Relaxed structures: amorphous Pb46Hf30Al24 oxide

A learned potential made each cell by melting and quenching, and DFT then relaxed it at 0 K.

A cell of the glass, with its volume free (Al10Hf12O58Pb19), relaxed in r2SCAN+rVV10:
99
Lattice="11.7842 0 0 0 11.7842 0 0 0 11.7842" pbc="T T T"
Pb 3.356 1.15 0.235
O 10.15 0.731 0.351
O 2.012 7.089 0.391
Pb 9.044 4.013 0.78
O 6.219 9.33 0.931
Al 6.147 11.108 0.907
Al 0.006 0.665 0.969
O 7.908 5.997 0.99
O 11.019 4.991 1.065
O 2.846 11.011 1.103
O 9.148 9.417 1.225
O 7.608 0.245 1.322
Hf 7.761 7.963 1.512
O 11.755 10.786 1.656
Pb 5.378 5.476 1.901
O 0.141 1.752 2.343
Hf 1.892 7.08 2.308
O 5.153 11.526 2.258
O 0.061 8.025 2.465
Pb 9.583 11.118 2.546
O 1.489 5.176 2.946
O 3.75 6.698 2.908
O 6.431 7.22 2.9
O 2.31 9.085 2.923
Al 0.603 9.773 2.973
Hf 3.317 10.983 3.036
O 2.788 1.208 3.061
Pb 11.288 4.087 3.064
O 8.889 7.921 3.293
Pb 6.618 0.488 3.749
Al 10.586 7.937 3.696
Al 1.035 1.277 3.787
O 5.672 2.367 3.902
O 1.355 11.188 3.937
Pb 4.829 8.159 4.189
O 11.096 9.562 4.271
Al 2.277 4.546 4.392
O 1.555 2.914 4.574
O 3.902 4.011 4.63
O 10.833 6.499 4.648
Hf 3.765 1.915 4.73
Pb 7.893 6.43 4.718
O 4.439 11.641 4.706
O 11.61 1.111 5.179
O 5.436 6.486 5.469
O 1.821 5.638 5.683
Pb 5.85 3.989 5.752
Pb 0.364 10.726 5.974
O 2.433 1.108 6.12
Pb 9.459 2.285 6.126
O 11.315 3.915 6.36
Hf 11.572 6.033 6.409
O 7.461 7.87 6.368
O 4.88 1.997 6.527
Hf 0.789 2.286 6.687
Pb 5.713 11.129 6.708
O 4.615 8.884 6.933
O 11.566 7.953 7.094
Al 2.608 5.222 7.239
O 2.397 3.487 7.395
Hf 5.637 7.178 7.398
O 9.85 5.856 7.504
O 4.324 5.476 7.643
O 10.824 1.563 7.672
Hf 3.486 1.643 7.973
O 8.123 3.245 7.959
Pb 9.002 7.862 7.979
O 1.364 6.116 8.146
O 3.949 11.426 8.185
O 1.517 1.395 8.52
O 6.649 0.706 8.566
Al 0.71 7.739 8.586
O 1.811 9.103 8.734
Hf 3.745 9.451 8.705
Pb 10.094 4.024 8.836
O 7.113 6.647 8.751
O 4.586 7.578 9.208
O 4.632 2.605 9.303
Hf 6.78 2.586 9.289
O 6.042 9.723 9.258
Pb 11.743 0.302 9.497
Al 6.585 11.294 9.819
Pb 4.152 4.945 9.956
O 11.611 7.507 10.087
O 6.284 4.385 10.254
O 8.193 11.148 10.538
O 9.123 5.041 10.588
Hf 7.405 6.007 10.644
O 7.947 2.151 10.808
O 3.794 9.473 10.778
Hf 5.558 8.515 10.874
Pb 9.696 9.417 10.865
Pb 0.534 5.637 11.057
O 7.759 8.042 11.07
O 5.558 11.739 11.182
O 1.099 0.88 11.398
Pb 1.671 9.431 11.511
Al 8.495 0.719 11.633
O 5.536 6.633 11.626

A cell of the glass, with its volume free (Al10Hf12O58Pb19), relaxed in r2SCAN+rVV10:
99
Lattice="11.5649 0 0 0 11.5649 0 0 0 11.5649" pbc="T T T"
O 8.25 5.742 0.268
O 10.083 8.295 0.268
O 0.515 5.628 0.437
Hf 4.201 7.475 0.392
O 10.614 0.3 0.477
O 5.82 4.505 0.514
O 4.132 1.903 0.716
Hf 8.165 7.796 0.679
O 6.077 7.886 0.786
O 7.844 9.952 0.934
O 3.118 5.798 1.065
O 4.885 10.902 1.192
Al 7.434 4.504 1.257
Pb 0.391 7.805 1.285
O 11.321 3.193 1.403
Hf 4.04 3.955 1.448
O 8.149 2.941 1.609
Pb 2.691 10.491 1.73
Al 4.97 1.01 2.063
Pb 9.967 1.666 2.116
O 3.572 8.264 2.198
Hf 0.822 4.664 2.356
O 6.688 0.811 2.544
O 2.434 3.453 2.594
O 8.262 7.52 2.658
O 5.141 2.763 2.925
O 7.148 4.849 2.933
O 10.579 5.573 3.006
O 4.494 5.249 3.054
Pb 8.181 10.76 3.158
O 3.775 0.352 3.3
Al 7.173 6.442 3.534
Hf 7.199 2.603 3.594
O 1.73 6.175 3.647
Hf 3.626 6.941 3.767
Pb 1.723 1.685 4.111
Pb 5.039 10.091 4.07
O 0.326 3.633 4.159
O 5.799 7.418 4.156
Al 10.318 4.389 4.299
O 8.959 3.351 4.44
Pb 10.015 7.367 4.523
Hf 4.511 3.937 4.626
O 7.481 1.086 4.979
O 7.951 6.495 5.172
O 3.417 8.479 5.168
O 6.294 3.553 5.251
O 7.903 9.244 5.398
O 10.279 11.158 5.434
O 3.188 2.711 5.461
O 3.878 5.667 5.518
Al 6.849 7.846 5.565
Pb 1.248 5.297 5.815
O 10.413 5.387 5.764
Pb 1.675 9.585 6.104
O 5.262 11.003 6.064
Al 6.647 0.533 6.375
Al 10.83 0.87 6.512
O 0.96 1.244 6.542
Pb 8.385 4.047 6.551
O 0.838 7.566 6.614
Hf 9.162 10.147 6.739
Pb 3.579 0.979 7.124
O 10.021 2.376 7.067
O 5.966 7.839 7.055
Pb 3.808 7.106 7.296
O 7.573 11.032 7.466
O 5.894 1.523 7.611
O 9.736 8.436 7.612
O 10.175 0.023 8.014
O 2.941 9.585 8.007
Pb 1.108 2.901 8.153
Pb 5.576 9.887 8.15
Hf 11.423 7.374 8.391
Al 9.716 1.643 8.694
Pb 8.053 7.134 8.673
O 1.261 5.975 8.989
Al 6.546 1.494 9.274
O 2.767 1.643 9.278
O 8.184 2.07 9.329
O 10.045 6.227 9.304
O 0.423 8.923 9.415
O 11.129 2.186 9.623
O 5.373 2.662 9.931
Pb 5.93 4.819 9.906
Hf 2.324 9.392 9.927
O 4.141 6.246 10.209
O 6.295 11.532 10.152
O 7.555 8.606 10.287
Al 3.789 2.272 10.562
Hf 2.201 5.65 10.701
O 4.319 9.129 10.701
Pb 9.733 10.3 10.657
Pb 10.152 4.596 10.921
O 2.981 3.805 11.012
O 1.958 10.878 11.064
O 2.144 7.764 11.197
Pb 0.859 1.439 11.392
Hf 6.114 10.041 11.424

A cell of the glass, with its volume free (Al10Hf12O58Pb19), relaxed in r2SCAN+rVV10:
99
Lattice="11.7898 0 0 0 11.7898 0 0 0 11.7898" pbc="T T T"
O 7.943 2.996 0.111
O 5.499 4.155 0.096
O 8.003 5.678 0.057
O 11.001 11.008 0.103
O 2.962 1.751 0.254
O 0.973 6.602 0.33
O 3.34 9.02 0.722
Hf 1.071 1.615 1.203
Pb 6.264 6.022 1.546
O 5.89 1.868 1.609
O 9.49 9.708 1.644
O 1.429 11.404 1.555
Al 7.313 2.927 1.823
O 10.278 6.775 2.108
Hf 11.169 10.844 2.052
Hf 0.469 7.161 2.206
O 11.179 1.126 2.327
O 0.4 9.099 2.321
Pb 6.674 11.61 2.486
O 1.655 2.754 2.674
O 7.017 4.413 2.688
Pb 2.829 9.819 2.739
O 4.434 11.431 2.702
O 8.38 1.962 2.796
Pb 3.637 3.66 2.873
O 2.372 6.763 2.949
Pb 8.824 8.145 2.988
Pb 9.932 4.918 3.729
Hf 9.863 1.533 3.944
O 10.055 11.294 3.956
O 0.1 6.234 4.09
Al 4.399 0.383 4.315
O 3.954 2.07 4.39
O 11.06 3.005 4.497
O 6.131 0.168 4.661
O 10.308 8.707 4.705
O 2.494 4.265 4.808
Pb 1.482 2.258 4.913
Hf 2.134 6.211 4.856
Pb 4.902 8.566 5.195
O 3.276 11.209 5.289
Al 10.403 10.327 5.363
O 1.418 8.223 5.544
Pb 5.402 4.043 5.628
O 3.986 6.487 5.614
O 9.692 6.097 5.727
O 8.862 1.616 5.796
Hf 11.308 7.337 5.852
O 0.165 10.833 5.994
Hf 2.01 10.069 6.286
O 6.58 9.372 6.362
Pb 7.008 11.574 6.631
O 0.832 5.911 6.664
O 7.478 4.627 6.846
O 9.402 10.514 6.818
O 3.631 8.952 7.129
O 6.186 2.255 7.191
Al 9.06 5.408 7.167
Hf 8.268 2.649 7.343
O 9.887 3.893 7.524
O 10.62 8.059 7.601
O 5.797 7.162 7.698
Pb 0.359 4.063 7.838
O 5.097 4.607 7.869
Pb 3.55 6.651 7.948
Al 6.359 8.786 7.997
Al 9.441 9.263 8.104
Pb 10.918 0.121 8.172
Al 6.593 5.673 8.218
O 2.024 10.655 8.173
Al 5.471 3.051 8.6
O 8.415 6.181 8.564
O 8.859 1.385 8.8
O 7.924 8.749 8.786
Al 3.514 9.801 8.859
O 5.336 9.811 9.005
O 10.177 10.23 9.39
O 7.032 3.312 9.49
O 11.597 5.27 9.557
Pb 0.119 7.5 9.599
Pb 2.374 1.222 9.696
O 4.189 2.569 9.661
O 2.998 8.349 9.806
O 6.384 5.882 9.984
O 3.441 11.113 10.262
Hf 8.095 7.17 10.412
Hf 7.898 1.463 10.574
O 5.997 0.979 10.675
O 9.953 7.877 10.724
Al 7.006 4.449 10.94
Pb 5.581 10.364 11.208
Pb 1.68 9.993 11.284
O 8.253 11.505 11.305
Hf 9.4 9.873 11.36
O 0.303 2.616 11.485
O 7.547 8.731 11.493
Pb 11.134 4.644 11.627
Hf 4.817 2.271 11.687
Pb 3.249 6.981 11.654

A cell of the glass, with its volume free (Al10Hf12O58Pb19), relaxed in r2SCAN+rVV10:
99
Lattice="11.7382 0 0 0 11.7382 0 0 0 11.7382" pbc="T T T"
Al 4.55 3.613 0.073
O 10.697 6.316 0.08
O 6.315 6.213 0.157
O 3.991 1.959 0.308
Hf 10.942 10.9 0.435
Hf 7.067 8.085 0.63
O 6.64 0.476 0.668
Pb 8.934 5.081 0.868
Hf 4.445 6.317 0.93
O 10.537 8.872 1.371
Al 8.051 11.318 1.52
O 5.243 8.194 1.564
Pb 3.372 9.682 1.629
O 4.647 4.307 1.717
O 0.725 11.167 1.712
O 7.842 9.555 1.786
Pb 2.226 1.415 1.937
Pb 0.309 6.159 1.972
O 8.307 6.972 1.969
O 9.831 11.555 2.097
O 10.591 4.419 2.31
Pb 5.739 1.554 2.609
O 1.554 4.051 2.74
O 3.543 6.431 2.742
O 3.98 11.688 2.754
Hf 9.341 8.493 2.913
O 7.387 0.072 3.194
O 0.083 1.75 3.334
Al 11.714 3.468 3.31
Hf 3.407 4.518 3.54
Hf 11.423 11.57 3.479
O 10.531 6.973 3.676
O 3.499 9.004 3.763
O 3.816 2.591 4.123
Pb 5.187 7.506 4.096
O 10.702 9.653 4.093
O 1.517 10.934 4.243
Pb 1.077 8.446 4.285
O 8.22 9.296 4.49
Hf 3.599 10.836 4.632
Al 7.206 10.783 4.58
Pb 9.445 5.359 4.745
O 11.192 3.987 4.908
O 4.925 4.98 4.871
O 5.568 10.539 5.062
O 2.311 5.21 5.224
Al 9.649 10.179 5.519
O 10.624 11.732 5.477
Al 4.176 2.278 5.831
O 3.618 0.638 6.018
O 8.152 11.196 6.062
O 4.176 7.284 6.15
O 2.973 9.959 6.42
Pb 9.143 1.472 6.534
O 0.925 8.066 6.518
O 5.789 2.067 6.646
Pb 0.708 4.498 6.628
Hf 3.94 5.286 6.569
Pb 1.209 0 6.65
O 10.445 6.065 6.747
O 9.78 8.875 6.71
O 3.194 3.311 6.894
Pb 7.466 8.434 6.895
Al 11.032 7.699 7.146
Hf 2.913 8.246 7.378
Pb 5.259 11.537 7.436
O 5.329 4.636 7.992
O 2.796 6.218 8.116
O 7.759 6.674 8.216
O 0.876 1.637 8.4
O 4.686 8.703 8.416
Hf 6.134 2.872 8.525
O 0.17 10.702 8.535
O 9.819 0.89 8.614
O 8.042 3.416 8.594
Pb 9.41 5.383 8.792
O 11.315 7.736 8.86
O 4.413 1.518 9.006
Pb 2.587 2.811 9.085
Al 11.47 0.553 9.181
O 2.193 8.847 9.304
Al 0.442 9.191 9.332
Pb 5.819 6.377 9.399
O 6.875 0.924 9.477
Pb 8.108 10.013 9.791
Pb 1.916 6.234 10.176
Hf 4.172 9.161 10.239
Pb 8.769 1.821 10.37
O 5.797 3.133 10.639
O 6.171 9.072 10.768
O 4.138 11.039 10.764
O 11.446 0.583 10.916
Hf 5.321 0.917 10.887
O 11.454 9.307 10.919
O 8.7 8.146 11.008
O 3.653 5.005 11.199
O 3.476 7.597 11.342
Al 10.365 8.015 11.54
O 8.9 11.124 11.526
